Relaxed surfaces of MgIrIn (Fddd)

Miller indices refer to the conventional cell with roughly a = 5.3 Å, b = 10.1 Å, c = 18.0 Å. A slab's termination, or an adsorbate's site, needn't be the most stable one. Unless it was free, the lattice is the bulk crystal's, which may come from another functional.

A (011) slab (12 In, 12 Ir and 12 Mg atoms), relaxed in r2SCAN+rVV10 with the first 12 atoms held:
36
Lattice="5.1875 0 0 0 10.1885 0 0 0 25.7414" pbc="T T F"
Mg 1.945 4.923 11.53
Mg 0.648 10.017 11.53
Ir 4.539 4.417 11.816
Ir 3.242 9.511 11.816
In 3.242 2.066 12.017
In 4.539 7.16 12.017
In 0.648 3.029 13.724
In 1.945 8.123 13.724
Ir 1.945 0.677 13.926
Ir 0.648 5.771 13.926
Mg 4.539 0.172 14.211
Mg 3.242 5.266 14.211
Mg 4.356 2.365 7.15
Mg 3.425 7.459 7.15
In 1.777 4.629 7.38
In 0.817 9.723 7.38
Ir 1.727 1.963 7.743
Ir 0.867 7.057 7.743
In 3.314 0.445 9.344
In 4.467 5.539 9.344
Ir 3.098 3.237 9.52
Ir 4.684 8.331 9.52
Mg 0.491 2.797 9.934
Mg 2.103 7.891 9.934
Mg 3.084 2.298 15.808
Mg 4.697 7.392 15.808
Ir 0.504 1.857 16.221
Ir 2.09 6.952 16.221
In 0.72 4.649 16.398
In 1.874 9.743 16.398
Ir 4.32 3.131 17.999
Ir 3.461 8.225 17.999
In 4.371 0.466 18.362
In 3.41 5.56 18.362
Mg 1.763 2.729 18.592
Mg 0.831 7.823 18.592

A (111) slab (12 In, 12 Ir and 12 Mg atoms), relaxed in r2SCAN+rVV10 with the first 14 atoms held:
36
Lattice="5.6385 0 0 1.1931 9.1676 0 0 0 27.4593" pbc="T T F"
Mg 5.422 8.675 11.373
Mg 1.41 0.493 11.628
Mg 1.41 3.802 12.487
In 2.876 6.618 12.494
Ir 4.229 4.226 12.597
In 4.503 1.745 13.609
Ir 1.41 8.52 13.712
Ir 4.229 8.658 13.748
In 5.581 6.266 13.851
Ir 5.855 3.785 14.862
In 1.569 1.393 14.965
Mg 3.036 4.209 14.972
Mg 3.036 7.518 15.831
Mg 5.855 8.503 16.087
Mg 4.158 1.907 7.614
Mg 3.804 5.094 7.911
In 5.306 7.902 8.118
Ir 0.843 5.54 8.286
In 1.321 2.947 8.718
Ir 2.601 0.589 9.305
In 2.399 7.459 9.341
Ir 5.6 0.697 9.397
Ir 2.552 4.941 10.327
Mg 5.322 5.331 10.507
In 3.94 2.54 10.573
In 6.144 5.47 16.887
Mg 4.762 2.679 16.952
Ir 1.894 3.07 17.132
In 2.047 0.551 18.118
Ir 4.484 7.314 18.062
Ir 1.844 7.421 18.154
In 3.124 5.063 18.742
Ir 3.603 2.47 19.173
In 4.778 0.109 19.341
Mg 0.641 2.916 19.548
Mg 5.926 6.104 19.846

A (001) slab (8 In, 8 Ir and 8 Mg atoms), relaxed in r2SCAN+rVV10 with the first 14 atoms held:
24
Lattice="5.1875 0 0 2.5937 5.0066 0 0 0 32.0872" pbc="T T F"
In 1.945 2.775 11.607
In 4.539 4.735 11.607
Mg 4.539 1.252 13.316
Ir 3.242 3.755 13.754
Ir 1.945 1.252 13.896
Mg 5.836 3.755 14.334
In 0.648 0.272 16.044
In 3.242 2.232 16.044
Mg 5.836 3.755 17.753
Ir 4.539 1.252 18.191
Ir 3.242 3.755 18.333
Mg 1.945 1.252 18.771
In 4.539 2.775 20.48
In 7.133 4.735 20.48
In 6.113 2.373 7.299
Mg 3.319 3.815 8.738
Ir 2.104 1.2 9.379
Ir 5.901 3.901 9.481
Mg 4.691 1.359 9.802
Mg 2.097 1.145 22.285
Ir 5.901 3.609 22.607
Ir 4.698 1.303 22.709
Mg 3.319 3.695 23.349
In 3.519 0.131 24.788

A (101) slab (20 In, 20 Ir and 20 Mg atoms), relaxed in r2SCAN+rVV10 with the first 20 atoms held:
60
Lattice="9.2449 0 0 0 10.0131 0 0 0 25.5831" pbc="T T F"
Mg 7.119 1.252 10.782
Mg 2.496 8.761 10.782
Ir 3.054 3.755 10.944
Ir 7.676 6.258 10.944
Ir 2.553 1.252 12.149
Ir 7.175 8.761 12.149
Mg 7.732 3.755 12.312
Mg 3.11 6.258 12.312
In 0.128 0.272 12.792
In 4.751 2.775 12.792
In 0.128 7.238 12.792
In 4.751 9.741 12.792
Mg 1.769 3.755 13.271
Mg 6.391 6.258 13.271
Ir 6.948 1.252 13.434
Ir 2.326 8.761 13.434
Ir 6.448 3.755 14.639
Ir 1.825 6.258 14.639
Mg 2.382 1.252 14.802
Mg 7.005 8.761 14.802
In 1.565 0.36 7.383
Ir 4.061 1.372 7.391
Ir 8.684 8.641 7.391
In 6.188 9.653 7.383
Mg 0.169 3.194 7.511
Mg 4.792 6.819 7.511
In 6.271 2.713 7.862
In 1.649 7.3 7.862
Mg 3.331 3.862 8.222
Mg 7.953 6.151 8.222
Ir 8.377 0.995 8.458
Ir 3.755 9.018 8.458
Ir 7.952 3.736 9.644
Ir 3.329 6.278 9.644
Mg 3.825 1.351 9.878
Mg 8.448 8.662 9.878
In 0.825 2.153 10.317
In 5.505 4.745 10.273
In 0.883 5.268 10.273
In 5.447 7.86 10.317
In 8.676 2.153 15.267
In 3.996 4.745 15.31
In 8.618 5.268 15.31
In 4.054 7.86 15.267
Mg 5.676 1.351 15.705
Mg 1.053 8.662 15.705
Ir 1.549 3.736 15.939
Ir 6.172 6.278 15.939
Ir 1.124 0.995 17.125
Ir 5.746 9.018 17.125
Mg 6.17 3.862 17.362
Mg 1.548 6.151 17.362
In 3.23 2.713 17.721
In 7.852 7.3 17.721
Mg 0.087 3.194 18.072
Mg 4.709 6.819 18.072
In 7.936 0.36 18.2
Ir 5.44 1.372 18.192
Ir 0.817 8.641 18.192
In 3.313 9.653 18.2

A (001) slab (8 In, 8 Ir and 8 Mg atoms), relaxed in r2SCAN+rVV10 with the first 12 atoms held:
24
Lattice="5.1875 0 0 2.5937 5.0066 0 0 0 30.3779" pbc="T T F"
In 1.945 2.775 11.607
In 4.539 4.735 11.607
Mg 4.539 1.252 13.316
Ir 3.242 3.755 13.754
Ir 1.945 1.252 13.896
Mg 5.836 3.755 14.334
In 0.648 0.272 16.044
In 3.242 2.232 16.044
Mg 5.836 3.755 17.753
Ir 4.539 1.252 18.191
Ir 3.242 3.755 18.333
Mg 1.945 1.252 18.771
In 3.253 0.338 7.179
In 5.825 2.166 7.179
Mg 3.242 3.755 8.749
Ir 1.945 1.252 9.376
Ir 5.836 3.755 9.442
Mg 4.539 1.252 9.934
In 4.516 2.773 20.472
In 7.155 4.736 20.472
Mg 1.945 1.252 22.609
Ir 5.836 3.755 22.551
Ir 4.539 1.252 22.664
Mg 3.242 3.755 23.33

A (104) slab (28 In, 28 Ir and 28 Mg atoms), relaxed in r2SCAN+rVV10 with the first 34 atoms held:
84
Lattice="10.0131 0 0 -5.0066 13.6521 0 0 0 26.8758" pbc="T T F"
Ir 6.258 3.423 11.276
In -2.232 13.616 11.331
In 4.735 13.616 11.331
Ir 1.252 10.156 11.385
Mg 1.252 3.046 11.717
Mg -1.252 4.693 11.787
Ir 3.755 11.235 12.119
Ir 3.755 4.316 12.228
In -2.775 7.775 12.173
In 0.272 7.775 12.173
Mg -1.252 10.857 12.56
Mg 1.252 12.505 12.63
In 4.735 1.935 13.016
In 7.781 1.935 13.016
Ir 1.252 5.394 12.962
Ir -3.755 12.127 13.071
Mg 6.258 5.017 13.403
Mg 3.755 6.664 13.472
Ir -1.252 13.206 13.805
Ir -1.252 6.287 13.914
In 2.232 9.746 13.859
In 5.278 9.746 13.859
Mg 3.755 12.828 14.246
Mg 1.252 0.824 14.315
Ir 6.258 7.365 14.648
In -0.272 3.906 14.702
In 2.775 3.906 14.702
Ir 6.258 0.446 14.756
Mg 1.252 6.988 15.089
Mg -1.252 8.635 15.158
Ir 8.761 1.525 15.491
In -2.775 11.717 15.545
In 0.272 11.717 15.545
Ir 3.755 8.258 15.599
Mg -2.996 13.26 7.597
Mg 5.689 6.475 7.752
In 4.346 9.482 7.904
Ir 1.082 6.192 8.253
In -2.652 10.265 8.278
Mg 9.243 0.635 8.479
In 0.416 3.685 8.699
Ir 3.34 7.224 8.72
Ir 5.188 11.828 8.732
In 7.335 4.079 8.856
Mg -1.384 7.073 8.876
Ir 3.926 0.424 9.083
Mg 1.074 8.698 9.127
Ir 1.539 1.424 9.54
In -0.211 11.65 9.584
Ir 6.202 8.187 9.691
In 2.714 11.743 9.658
Mg 6.355 1.18 9.818
Mg 3.822 2.925 9.916
Ir -1.339 9.277 10.404
Ir 8.763 2.346 10.477
In 5.169 5.867 10.524
In 2.133 5.773 10.567
Mg 3.688 8.86 10.798
Mg -3.857 10.639 10.91
Mg 3.857 1.042 15.965
Mg 6.325 2.821 16.078
In -2.133 5.908 16.308
In 4.844 5.814 16.352
Ir 1.251 9.335 16.399
Ir 1.339 2.404 16.472
Mg 6.191 8.756 16.96
Mg 3.658 10.501 17.058
Ir 3.811 3.494 17.185
In 2.292 13.591 17.218
In 0.211 0.031 17.292
Ir -1.539 10.257 17.336
Mg -1.074 2.983 17.749
Ir -3.926 11.257 17.793
Mg 1.384 4.608 18
In 2.678 7.602 18.02
Ir -0.181 13.505 18.143
Ir 6.673 4.457 18.156
In -0.416 7.996 18.176
Mg 0.77 11.046 18.397
In 2.652 1.416 18.598
Ir -1.082 5.489 18.623
In 5.667 2.199 18.972
Mg 4.324 5.206 19.124
Mg -2.011 12.073 19.279

A (135) slab (20 In, 20 Ir and 20 Mg atoms), relaxed in r2SCAN+rVV10 with the first 24 atoms held:
60
Lattice="9.2527 0 0 1.6535 11.3129 0 0 0 25.2599" pbc="T T F"
Mg 7.502 3.518 10.663
Mg 4.793 10.408 10.744
Ir 2.876 3.862 10.935
In 8.063 6.604 11.158
In 2.052 6.452 11.35
Ir 2.612 9.083 11.485
Ir 7.239 9.194 11.573
In 6.145 0.512 11.708
In 0.134 0.36 11.9
Ir 5.321 3.103 12.124
Mg 5.057 7.869 12.314
Mg 0.695 3.446 12.395
Mg 3.14 1.777 12.865
Mg 9.684 8.667 12.946
Ir 7.766 2.12 13.136
In 3.7 4.863 13.36
In 6.942 4.711 13.552
Ir 7.502 7.342 13.687
Ir 2.876 7.453 13.775
In 3.436 10.084 13.91
In 6.678 9.932 14.102
Ir 0.959 1.362 14.325
Mg 9.948 6.128 14.516
Mg 5.585 1.705 14.597
In 5.391 4.31 7.065
Ir 6.149 1.876 7.736
In 8.22 3.594 7.839
Mg 4.809 11.25 7.95
Mg 8.249 0.429 7.956
Ir 4.738 6.605 8.168
Mg 9.38 6.77 8.191
Mg 2.661 5.12 8.54
Ir 7.057 5.83 8.835
In 2.957 8.42 8.769
In 6.588 8.524 8.915
Ir 7.207 11.119 9.131
In 1.293 2.236 9.406
Ir 2.594 10.964 9.435
In 4.5 2.208 9.716
Ir 9.663 4.756 9.867
Mg 9.456 9.681 10.057
Mg 5.028 5.246 10.386
Mg 9.713 11.29 14.873
Mg 5.285 6.856 15.203
Ir 3.424 0.467 15.393
In 8.587 3.016 15.544
Ir 2.894 5.572 15.825
In 2.542 2.987 15.854
Ir 7.534 5.418 16.129
In 8.153 8.012 16.345
Ir 7.684 10.706 16.425
In 2.532 8.116 16.491
Mg 1.174 0.103 16.72
Mg 5.361 9.767 17.069
Ir 10.003 9.931 17.092
Mg 4.839 4.794 17.304
Mg 9.932 5.286 17.31
In 4.867 1.63 17.421
Ir 6.939 3.348 17.524
In 7.697 0.913 18.195

A (139) slab (28 In, 28 Ir and 28 Mg atoms), relaxed in r2SCAN+rVV10 with the first 34 atoms held:
84
Lattice="9.2527 0 0 1.1258 15.4364 0 0 0 25.5181" pbc="T T F"
Mg 2.876 2.325 10.729
Ir 9.156 10.951 10.8
In 2.645 14.582 10.873
In 5.887 14.381 11.014
Mg 6.975 9.469 11.132
Mg 4.53 11.202 11.159
In 5.618 6.289 11.277
In 8.859 6.089 11.418
Ir 2.348 9.72 11.491
Mg 7.502 2.91 11.562
Ir 5.321 1.428 11.894
Ir 0.695 1.51 12.011
Mg 7.766 0.028 12.342
Ir 4.793 8.654 12.414
In 7.535 12.285 12.487
In 1.524 12.085 12.628
Mg 2.612 7.172 12.746
Mg 9.42 8.906 12.772
In 1.255 3.993 12.89
In 4.497 3.792 13.031
Ir 7.239 7.424 13.104
Mg 3.14 0.613 13.176
Ir 2.084 14.568 13.508
Ir 6.711 14.649 13.624
Ir 9.684 6.357 14.028
Mg 4.53 13.167 13.956
In 3.173 9.988 14.101
In 6.414 9.788 14.241
Mg 7.502 4.875 14.359
Mg 5.057 6.609 14.386
In 6.145 1.696 14.504
In 0.134 1.496 14.645
Ir 2.876 5.127 14.718
Mg 9.156 13.753 14.789
Mg 2.83 6.713 7.516
In 4.594 3.929 7.742
Mg 7.94 7.266 7.738
Mg 2.704 0.329 7.786
In 1.529 3.686 7.78
In 4.942 11.184 7.886
Ir 8.71 15.286 7.898
Mg 6.454 13.977 7.974
Ir 5.908 8.79 8.208
In 8.015 10.375 8.388
Ir 1.726 14.343 8.477
Ir 5.276 6.389 8.599
Ir 0.668 6.053 8.896
Ir 4.113 13.371 9.029
Mg 7.431 4.655 9.062
In 5.85 1.399 9.159
In 9.191 1.382 9.335
Mg 2.068 11.657 9.373
In 0.834 8.573 9.603
Mg 8.84 13.326 9.58
In 3.934 8.433 9.859
Ir 6.62 12.033 9.953
Mg 2.98 5.251 10.053
Ir 0.522 3.783 10.299
Ir 5.193 3.769 10.396
Ir 6.839 12.308 15.122
Ir 2.258 12.294 15.22
Mg 9.052 10.827 15.465
Ir 5.412 4.045 15.566
In 8.098 7.644 15.659
Mg 3.192 2.751 15.938
In 1.945 7.504 15.915
Mg 0.711 4.421 16.145
In 2.841 14.696 16.183
In 6.182 14.678 16.359
Ir 7.919 2.706 16.49
Mg 4.601 11.422 16.456
Ir 2.111 10.024 16.622
Ir 6.756 9.688 16.919
Ir 1.053 1.734 17.041
In 4.017 5.703 17.13
Ir 6.125 7.287 17.311
Mg 5.578 2.101 17.544
Ir 3.322 0.792 17.62
In 7.09 4.893 17.632
Mg 8.203 0.312 17.732
In 1.25 12.391 17.738
Mg 4.092 8.812 17.78
In 7.438 12.148 17.776
Mg 9.202 9.365 18.002

A (133) slab (20 In, 20 Ir and 20 Mg atoms), relaxed in r2SCAN+rVV10 with the first 22 atoms held:
60
Lattice="9.2527 0 0 -2.709 9.8218 0 0 0 27.4561" pbc="T T F"
In 4.228 1.756 11.399
In 7.47 1.651 11.62
Mg 0.959 8.459 11.608
Ir 5.585 8.855 11.796
Mg 1.223 3.248 12.242
Mg 5.849 4.168 12.678
Ir -1.223 8.382 13.125
In -0.398 5.764 13.3
Mg 3.404 8.778 13.312
In 2.843 5.659 13.522
Ir 3.668 3.042 13.697
Ir 8.294 3.17 13.759
In -0.134 0.553 13.934
Mg 5.849 7.256 14.144
In 3.107 0.448 14.156
Ir 1.223 7.652 14.331
Mg 6.113 2.044 14.778
Mg 1.486 2.964 15.214
Ir 3.668 7.179 15.661
In 4.492 4.561 15.836
Mg -0.959 7.574 15.848
In 7.734 4.456 16.058
Mg 0.85 5.573 7.275
In -1.055 8.117 8.072
Ir 0.977 0.9 8.437
In 2.216 8.116 8.484
Mg 5.565 1.377 8.582
In -0.751 2.888 8.687
Ir 3.027 5.605 8.727
In 2.743 2.959 8.764
Ir -1.234 5.577 8.826
Mg 5.384 9.45 9.151
Ir 3.282 0.269 9.292
Mg 5.587 4.648 9.399
Mg 1.012 5.349 10.222
Ir 3.16 9.559 10.638
In 3.966 6.97 10.817
Mg 1.212 0.205 10.92
In 7.201 6.898 10.997
Ir 8.027 4.256 11.1
Ir 3.457 4.359 11.152
Ir 8.505 1.853 16.304
Ir 3.935 1.956 16.356
Mg 1.497 6.008 16.536
In 2.052 9.136 16.459
In 5.287 9.064 16.639
Ir 6.092 6.474 16.818
Mg 1.697 0.863 17.234
Mg 6.375 1.564 18.057
Ir -0.573 5.943 18.165
Mg 3.869 6.584 18.305
Ir 3.943 0.635 18.63
Ir 8.935 0.607 18.729
In -0.034 3.253 18.692
In 3.46 3.324 18.769
Mg 6.397 4.835 18.874
Ir 1.732 5.313 19.019
In 7.037 7.918 18.972
In 1.055 7.917 19.385
Mg 1.859 0.639 20.181

A (313) slab (28 In, 28 Ir and 28 Mg atoms), relaxed in r2SCAN+rVV10 with the first 31 atoms held:
84
Lattice="9.2449 0 0 -0.7277 15.2246 0 0 0 26.0898" pbc="T T F"
Mg 3.224 14.068 11.142
In 1.584 10.553 11.239
In 6.206 10.017 11.328
Mg 4.565 6.503 11.424
In 1.584 7.548 11.737
Ir 8.404 11.625 11.712
Mg -0.057 4.033 11.833
Ir 4.008 1.537 12.082
Ir 3.781 9.156 12.122
Mg 7.847 6.659 12.37
In 6.206 3.145 12.467
Ir 7.903 14.292 12.491
Mg 3.224 4.19 12.78
In 1.584 0.675 12.876
In 6.206 0.139 12.965
Mg 3.838 11.849 13.061
Ir 8.404 1.747 13.35
In 0.856 12.894 13.374
Mg 8.46 9.379 13.471
Ir 3.281 6.883 13.719
Ir 3.054 14.502 13.759
Mg 7.119 12.006 14.008
Ir 7.903 4.414 14.129
In 5.478 8.491 14.104
Mg 2.496 9.536 14.417
In 0.856 6.021 14.513
In 5.478 5.485 14.602
Mg 3.838 1.971 14.699
In 0.856 3.016 15.012
Ir 7.676 7.093 14.987
Mg 7.732 14.726 15.108
Ir 5.632 0.842 7.426
In 7.855 2.229 7.622
In 2.355 15.196 7.579
In 7.009 14.333 7.685
Mg 4.794 3.361 7.805
Ir 0.268 13.419 7.798
Mg 5.516 11.587 8.263
In 2.437 12.158 8.492
Ir 0.648 0.684 8.555
Mg 0.919 8.097 8.8
Ir 4.545 13.946 8.833
Ir 4.818 6.157 8.946
Mg 8.698 11.112 9.03
In 6.993 7.651 9.206
Ir 0.159 3.503 9.348
In 2.322 5.227 9.281
Mg 4.071 8.768 9.404
In 6.963 4.638 9.575
Mg 5.352 1.282 9.875
In 2.352 2.16 10.043
Ir -0.082 6.097 10.121
Mg -0.061 13.819 10.258
Ir 4.487 3.853 10.428
Ir 4.042 11.41 10.447
Mg 8.625 1.269 10.752
Ir 8.66 8.951 10.812
In 6.172 13.079 10.855
Ir 3.029 4.621 15.42
Ir 2.599 12.182 15.394
Mg 7.118 2.235 15.567
In 4.77 13.919 15.692
Ir 7.158 9.826 15.771
Mg 1.784 14.77 16.006
In 0.114 11.401 16.074
Mg 2.986 7.267 16.434
In 4.718 10.795 16.489
Ir 6.904 12.543 16.613
In 0.077 8.319 16.725
Mg 7.69 4.949 16.79
Ir 2.212 9.883 16.887
Ir 2.579 2.139 17.019
Mg 6.147 7.772 17.054
Ir 7.184 0.172 17.341
In 4.706 3.947 17.355
Mg 1.566 4.468 17.62
Ir 6.9 2.664 18.029
Mg 2.248 12.577 18.054
In 0.155 1.68 18.159
In 8.561 13.824 18.244
In 4.756 0.979 18.287
Mg 7.341 10.602 18.26
Ir 1.547 15.173 18.452
Mg 5.386 13.392 18.624

A (1 1 11) slab (28 In, 28 Ir and 28 Mg atoms), relaxed in r2SCAN+rVV10 with the first 34 atoms held:
84
Lattice="5.6385 0 0 1.8474 26.8425 0 0 0 24.9161" pbc="T T F"
In 2.329 0.019 10.596
Ir 2.064 20.292 10.622
Mg 1.737 8.103 10.655
Mg 6.509 17.927 10.836
Ir 0.544 5.737 10.868
Ir 3.363 5.784 11.003
Mg 4.883 20.437 11.035
Mg 2.17 3.419 11.216
Ir 3.69 18.072 11.249
In 1.577 11.503 11.275
In 4.282 10.18 11.738
In 4.724 23.837 11.655
Ir 5.316 15.945 12.145
In 1.79 22.514 12.119
Mg 4.989 3.756 12.177
Ir 3.796 1.39 12.391
Mg 4.123 13.58 12.358
Ir 0.977 1.437 12.525
Mg 2.497 16.09 12.558
Mg 7.269 25.914 12.739
In 4.83 7.155 12.797
Ir 1.304 13.725 12.771
In 2.337 19.49 13.178
In 1.896 5.833 13.261
In 5.043 18.167 13.641
Ir 2.93 11.598 13.667
Mg 4.45 26.251 13.7
Mg 1.737 9.233 13.881
Ir 3.257 23.886 13.913
Ir 6.076 23.933 14.048
Mg 5.749 11.743 14.081
In 2.443 2.808 14.32
Ir 4.556 9.377 14.294
Mg 4.883 21.567 14.262
In 5.489 23.161 7.257
Mg 1.5 16.415 7.517
Mg 2.223 2.416 7.634
Mg 5.521 26.643 7.579
Ir 5.027 2.058 7.73
In 1.538 8.641 7.737
Ir 5.49 14.373 7.996
Mg 1.453 12.006 8.141
Ir 2.839 14.28 8.153
Ir 0.954 0.053 8.31
In 6.189 20.08 8.279
In 1.958 5.661 8.582
In 3.327 18.815 8.629
Mg 4.304 12.273 8.93
In 4.709 4.374 8.97
Ir 4.317 24.756 9.038
Mg 3.224 22.284 9.256
Mg 7.172 24.775 9.305
Mg 4.563 7.649 9.448
Ir 3.094 10.023 9.404
Ir 5.714 10.069 9.497
In 4.149 15.983 9.657
Ir 6.065 22.4 9.762
In 5.219 1.327 10.189
In 1.179 14.505 10.241
In 5.192 1.501 14.727
In 5.441 15.165 14.675
Ir 0.555 7.27 15.154
In 2.471 13.687 15.259
Ir 6.544 19.601 15.419
Ir 3.526 19.646 15.512
Mg 2.057 22.021 15.468
Mg 5.086 4.895 15.612
Mg 3.396 7.386 15.66
Ir 2.303 4.914 15.878
In 1.91 25.296 15.946
Mg 2.315 17.397 15.986
In 3.293 10.855 16.287
In 4.662 24.009 16.334
Ir 3.818 2.775 16.606
In 6.07 9.59 16.638
Ir 3.781 15.39 16.763
Mg 5.167 17.664 16.775
Ir 1.13 15.297 16.92
Ir 5.384 0.77 17.187
In 5.082 21.029 17.179
Mg 2.549 0.411 17.282
Mg 1.099 3.027 17.337
Mg 5.12 13.255 17.399
In 1.131 6.509 17.659

A (014) slab (24 In, 24 Ir and 24 Mg atoms), relaxed in r2SCAN+rVV10 with the first 26 atoms held:
72
Lattice="5.1875 0 0 2.5937 21.9041 0 0 0 27.4402" pbc="T T F"
Ir 7.133 18.5 11.627
Ir 1.945 7.49 11.757
In 0.648 2.939 12.089
Mg 4.539 18.265 12.157
Mg 3.242 20.966 12.241
In 4.539 14.388 12.309
Ir 3.242 9.837 12.641
Ir 5.836 20.731 12.771
In 1.945 16.18 13.103
Mg 5.836 9.601 13.171
In 5.836 5.724 13.323
Mg 1.945 12.303 13.255
Ir 1.945 1.173 13.655
Ir 4.539 12.068 13.785
In 3.242 7.516 14.117
Mg 4.539 0.938 14.186
Mg 3.242 3.639 14.269
In 7.133 18.965 14.337
Ir 5.836 14.414 14.669
Ir 0.648 3.404 14.799
In 4.539 20.757 15.131
Mg 3.242 14.179 15.2
Mg 4.539 16.88 15.283
In 3.242 10.302 15.351
Ir 4.539 5.751 15.683
Ir 7.133 16.645 15.813
Mg 6.745 20.548 7.225
In 6.276 13.963 7.392
In 3.503 15.639 8.035
Ir 4.207 20.618 7.999
Mg 3.648 11.872 8.24
Mg 0.352 0.976 8.279
In 4.41 5.227 8.39
Ir 2.976 0.74 8.782
In 1.923 6.887 9.032
Ir 6.282 11.805 8.964
Mg 1.823 3.319 9.132
In 3.177 18.505 9.181
Ir 4.37 2.873 9.679
Ir 4.801 13.932 9.679
Mg 5.915 16.455 10.115
In 5.803 20.257 10.109
In 2.077 9.713 10.153
Mg 2.213 13.783 10.295
Ir 5.807 5.25 10.704
Ir 3.32 16.226 10.726
Mg 4.54 7.774 11.113
In 4.674 11.525 11.104
Mg 3.225 4.983 11.251
In 3.244 1.154 11.371
In 5.829 12.078 16.069
Mg 5.817 8.254 16.201
In 1.999 1.674 16.325
Mg 1.939 5.468 16.323
Ir 3.216 7.991 16.744
Ir 3.375 18.998 16.762
In 4.639 3.453 17.254
In 5.808 14.89 17.314
Mg 5.918 18.627 17.328
Ir 4.824 21.202 17.691
Ir 1.771 10.36 17.757
Mg 7.448 20.968 18.11
Mg 4.412 9.941 18.321
In 3.224 16.76 18.257
Ir 3.598 1.342 18.432
In 4.496 6.306 18.403
Ir 5.551 12.526 18.651
In 1.808 8.006 19.049
Mg 2.928 12.308 19.115
Mg 1.057 1.399 19.211
Ir 4.183 14.581 19.391
Mg 6.727 14.666 20.174
